Relaxed crystal structures

K3SbS4 (I-43m), relaxed in HSE06:
{"group": "I-43m", "cell": {"a": 7.817}, "sites": [["K", "6b", 0, 0.5, 0.5], ["Sb", "2a", 0, 0, 0], ["S", "8c", 0.1733, 0.1733, 0.1733]]}

K3NaS2 (P-4m2), relaxed in r2SCAN:
{"group": "P-4m2", "cell": {"a": 5.111, "c": 7.221}, "sites": [["Na", "1a", 0, 0, 0], ["K", "1b", 0.5, 0.5, 0], ["K", "1c", 0.5, 0.5, 0.5], ["K", "1d", 0, 0, 0.5], ["S", "2g", 0, 0.5, 0.2371]]}

K3BS3 (R3m), relaxed in r2SCAN:
{"group": "R3m", "cell": {"a": 11.105, "c": 5.862}, "sites": [["B", "3a", 0, 0, 0], ["S", "9b", 0.0957, -0.0957, -0.0046], ["K", "9b", 0.1525, -0.1525, 0.5014]]}

RbK3S2 (P-4m2), relaxed in r2SCAN:
{"group": "P-4m2", "cell": {"a": 5.315, "c": 7.516}, "sites": [["Rb", "1a", 0, 0, 0], ["K", "1b", 0.5, 0.5, 0], ["K", "1c", 0.5, 0.5, 0.5], ["K", "1d", 0, 0, 0.5], ["S", "2g", 0, 0.5, 0.2576]]}

K3SbS3 (R3m), relaxed in r2SCAN:
{"group": "R3m", "cell": {"a": 10.805, "c": 6.388}, "sites": [["Sb", "3a", 0, 0, 0.162], ["S", "9b", 0.1176, -0.1176, 0.0038], ["K", "9b", 0.1509, -0.1509, 0.5103]]}

K4ZnS3 (Cm), relaxed in r2SCAN:
{"group": "Cm", "cell": {"a": 15.475, "b": 4.815, "c": 7.511, "beta": 118.92}, "sites": [["K", "2a", 0, 0, 0], ["K", "2a", 0.1546, 0, 0.805], ["K", "2a", 0.3134, 0, 0.478], ["K", "2a", 0.5701, 0, 0.4055], ["Zn", "2a", 0.8006, 0, 0.0971], ["S", "2a", 0.6543, 0, 0.1042], ["S", "2a", 0.7804, 0, 0.7767], ["S", "2a", 0.9446, 0, 0.3893]]}

K3AsS4 (I-43m), relaxed in r2SCAN:
{"group": "I-43m", "cell": {"a": 7.672}, "sites": [["K", "6b", 0, 0.5, 0.5], ["As", "2a", 0, 0, 0], ["S", "8c", 0.1649, 0.1649, 0.1649]]}

RbK3S2 (P-4m2), relaxed in HSE06:
{"group": "P-4m2", "cell": {"a": 5.317, "c": 7.519}, "sites": [["Rb", "1a", 0, 0, 0], ["K", "1b", 0.5, 0.5, 0], ["K", "1c", 0.5, 0.5, 0.5], ["K", "1d", 0, 0, 0.5], ["S", "2g", 0, 0.5, 0.2568]]}

RbK3S2 (R3m), relaxed in r2SCAN:
{"group": "R3m", "cell": {"a": 5.312, "c": 26.088}, "sites": [["S", "3a", 0, 0, 0], ["Rb", "3a", 0, 0, 0.1271], ["K", "3a", 0, 0, 0.3759], ["S", "3a", 0, 0, 0.504], ["K", "3a", 0, 0, 0.6262], ["K", "3a", 0, 0, 0.8775]]}

RbK3S2 (P4mm), relaxed in r2SCAN:
{"group": "P4mm", "cell": {"a": 4.931, "c": 8.096}, "sites": [["K", "2c", 0.5, 0, 0], ["S", "1a", 0, 0, 0.2396], ["S", "1b", 0.5, 0.5, 0.7639], ["Rb", "1b", 0.5, 0.5, 0.366], ["K", "1a", 0, 0, 0.6261]]}
